Relaxed structures: Fm-3m Ag(111) on F-43m ZrCoBi(110)

11 cells of Ag(111) on 3 of ZrCoBi(110), with [2-31] along [1-1-2]; the film is strained by +4.1% and −2.4% in the plane and −0.4% along its normal. The learned potential PET-MAD placed the film on the substrate, for up to three pairs of terminations. DFT then relaxed up to 6 Å on each side of the interface, with the rest of the substrate held and the rest of the film rigid, and the same atoms of each slab alone.

The interface (Ag55Bi33Co33Zr33), relaxed in r2SCAN+rVV10:
154
Lattice="4.361 6.1675 0 -8.7221 6.1675 0 0 0 48" pbc="T T F"
Bi -0.003 3.041 7.118
Bi -4.364 9.208 7.118
Bi -0.003 9.208 7.118
Zr -4.364 6.137 7.491
Zr -0.003 6.137 7.491
Zr -4.364 12.304 7.491
Co -2.184 4.608 7.556
Co 2.177 4.608 7.556
Co -2.184 10.776 7.556
Zr -2.181 3.105 9.447
Zr 2.18 3.105 9.447
Zr -2.181 9.273 9.447
Co -0.003 1.503 9.493
Co -4.364 7.671 9.493
Co -0.003 7.671 9.493
Bi -6.544 6.199 9.592
Bi -2.183 6.199 9.592
Bi 2.178 6.199 9.592
Bi -0.001 3.071 11.675
Co -2.182 4.622 11.721
Co 2.179 4.622 11.721
Zr -4.361 6.151 11.725
Zr 0 6.151 11.725
Bi -4.362 9.239 11.675
Bi -0.001 9.239 11.675
Co -2.182 10.79 11.721
Zr -4.361 12.318 11.725
Co 0 1.542 13.869
Zr -2.18 3.084 13.869
Zr 2.181 3.084 13.869
Bi -6.542 6.168 13.869
Bi -2.181 6.168 13.869
Bi 2.18 6.168 13.869
Co -4.361 7.709 13.869
Co 0 7.709 13.869
Zr -2.18 9.251 13.869
Zr 0 0 16.049
Bi -4.361 3.084 16.049
Bi 0 3.084 16.049
Co -6.542 4.626 16.049
Co -2.18 4.626 16.049
Co 2.18 4.626 16.049
Zr -4.361 6.168 16.049
Zr 0 6.168 16.049
Bi -4.361 9.251 16.049
Co 0 1.542 18.23
Zr -2.18 3.084 18.23
Zr 2.181 3.084 18.23
Bi -6.542 6.168 18.23
Bi -2.181 6.168 18.23
Bi 2.18 6.168 18.23
Co -4.361 7.709 18.23
Co 0 7.709 18.23
Zr -2.18 9.251 18.23
Zr 0 0 20.411
Bi -4.361 3.084 20.411
Bi 0 3.084 20.411
Co -6.542 4.626 20.411
Co -2.18 4.626 20.411
Co 2.18 4.626 20.411
Zr -4.361 6.168 20.411
Zr 0 6.168 20.411
Bi -4.361 9.251 20.411
Co 0 1.542 22.591
Zr -2.18 3.084 22.591
Zr 2.181 3.084 22.591
Bi -6.542 6.168 22.591
Bi -2.181 6.168 22.591
Bi 2.18 6.168 22.591
Co -4.361 7.709 22.591
Co 0 7.709 22.591
Zr -2.18 9.251 22.591
Bi -4.359 3.083 24.773
Bi -0.004 3.083 24.767
Co -6.537 4.628 24.781
Co -2.179 4.631 24.776
Co 2.183 4.626 24.759
Zr -8.715 6.163 24.762
Zr -4.361 6.163 24.772
Zr -0.005 6.163 24.762
Bi -4.355 9.249 24.767
Co 0 1.526 26.924
Zr 2.185 3.112 26.936
Bi -2.176 6.19 26.944
Bi 2.182 6.197 26.906
Co -4.348 7.694 26.933
Co -0.002 7.698 26.939
Zr -2.181 3.112 26.971
Bi -6.54 6.198 26.951
Zr -2.177 9.288 26.965
Bi 0.032 3.036 29.125
Co -2.158 4.656 29.133
Co 2.173 4.687 29.059
Zr -4.34 6.118 29.088
Zr 0.026 6.086 29.056
Zr 4.335 6.146 29.077
Bi -4.365 9.248 29.109
Bi -0.013 9.196 29.15
Co -6.55 4.757 29.177
Ag 2.091 6.109 31.37
Ag -6.04 6.663 31.391
Ag -2.605 2.748 31.471
Ag -6.326 9.492 31.488
Ag 0.042 1.594 31.621
Ag -5.556 3.962 31.615
Ag -0.321 4.536 31.633
Ag -2.963 5.525 31.578
Ag -0.72 7.333 31.589
Ag -3.549 8.212 31.591
Ag -3.876 11.077 31.645
Ag 0.978 7.363 33.84
Ag -1.055 2.898 33.901
Ag -3.808 3.974 33.878
Ag 1.361 4.566 33.877
Ag -6.604 5.144 33.93
Ag -1.426 5.721 33.936
Ag 3.697 6.242 33.887
Ag -4.248 6.766 33.867
Ag -6.985 7.939 33.872
Ag -1.869 8.513 33.907
Ag -4.642 9.576 33.906
Ag -1.781 1.32 36.219
Ag 0.598 3.002 36.219
Ag -2.177 4.124 36.219
Ag 2.977 4.684 36.219
Ag -4.952 5.245 36.219
Ag 0.202 5.806 36.219
Ag -7.728 6.366 36.219
Ag -2.574 6.927 36.219
Ag -5.349 8.048 36.219
Ag -0.195 8.609 36.219
Ag -2.97 9.73 36.219
Ag -0.125 1.45 38.539
Ag -2.901 2.572 38.539
Ag -0.522 4.254 38.539
Ag -3.297 5.375 38.539
Ag 1.857 5.936 38.539
Ag -6.072 6.496 38.539
Ag -0.918 7.057 38.539
Ag -3.693 8.178 38.539
Ag -6.469 9.3 38.539
Ag -1.315 9.86 38.539
Ag -4.09 10.982 38.539
Ag -1.24 2.711 40.877
Ag -4.016 3.832 40.877
Ag 1.138 4.393 40.877
Ag -6.791 4.953 40.877
Ag -1.637 5.514 40.877
Ag 3.517 6.075 40.877
Ag -4.412 6.635 40.877
Ag 0.742 7.196 40.877
Ag -7.187 7.757 40.877
Ag -2.033 8.317 40.877
Ag -4.809 9.439 40.877

The strained slab of Fm-3m Ag(111) alone (Ag55), relaxed in r2SCAN+rVV10:
55
Lattice="4.361 6.1675 0 -8.7221 6.1675 0 0 0 22.4" pbc="T T F"
Ag 0.076 1.623 6.537
Ag -2.7 2.742 6.539
Ag -0.323 4.427 6.537
Ag -3.094 5.544 6.54
Ag 2.057 6.106 6.539
Ag -5.871 6.669 6.539
Ag -0.719 7.231 6.541
Ag -3.493 8.351 6.539
Ag -6.268 9.473 6.539
Ag -1.114 10.034 6.54
Ag -3.887 11.154 6.536
Ag -1.035 2.882 8.878
Ag -3.811 4 8.88
Ag 1.343 4.561 8.88
Ag -6.587 5.123 8.879
Ag -1.432 5.685 8.88
Ag 3.722 6.245 8.878
Ag -4.207 6.804 8.878
Ag 0.945 7.364 8.881
Ag -6.984 7.926 8.879
Ag -1.831 8.488 8.879
Ag -4.602 9.609 8.879
Ag -1.757 1.334 11.205
Ag 0.622 3.016 11.205
Ag -2.153 4.138 11.205
Ag 3.001 4.698 11.205
Ag -4.929 5.259 11.205
Ag 0.225 5.82 11.205
Ag -7.704 6.38 11.205
Ag -2.55 6.941 11.205
Ag -5.325 8.062 11.205
Ag -0.171 8.623 11.205
Ag -2.946 9.744 11.205
Ag -0.101 1.464 13.525
Ag -2.877 2.586 13.525
Ag -0.498 4.268 13.525
Ag -3.273 5.389 13.525
Ag 1.881 5.95 13.525
Ag -6.048 6.51 13.525
Ag -0.894 7.071 13.525
Ag -3.67 8.192 13.525
Ag -6.445 9.314 13.525
Ag -1.291 9.874 13.525
Ag -4.066 10.996 13.525
Ag -1.216 2.724 15.864
Ag -3.992 3.846 15.864
Ag 1.162 4.407 15.864
Ag -6.767 4.967 15.864
Ag -1.613 5.528 15.864
Ag 3.541 6.089 15.864
Ag -4.388 6.649 15.864
Ag 0.766 7.21 15.864
Ag -7.163 7.771 15.864
Ag -2.009 8.331 15.864
Ag -4.785 9.453 15.864
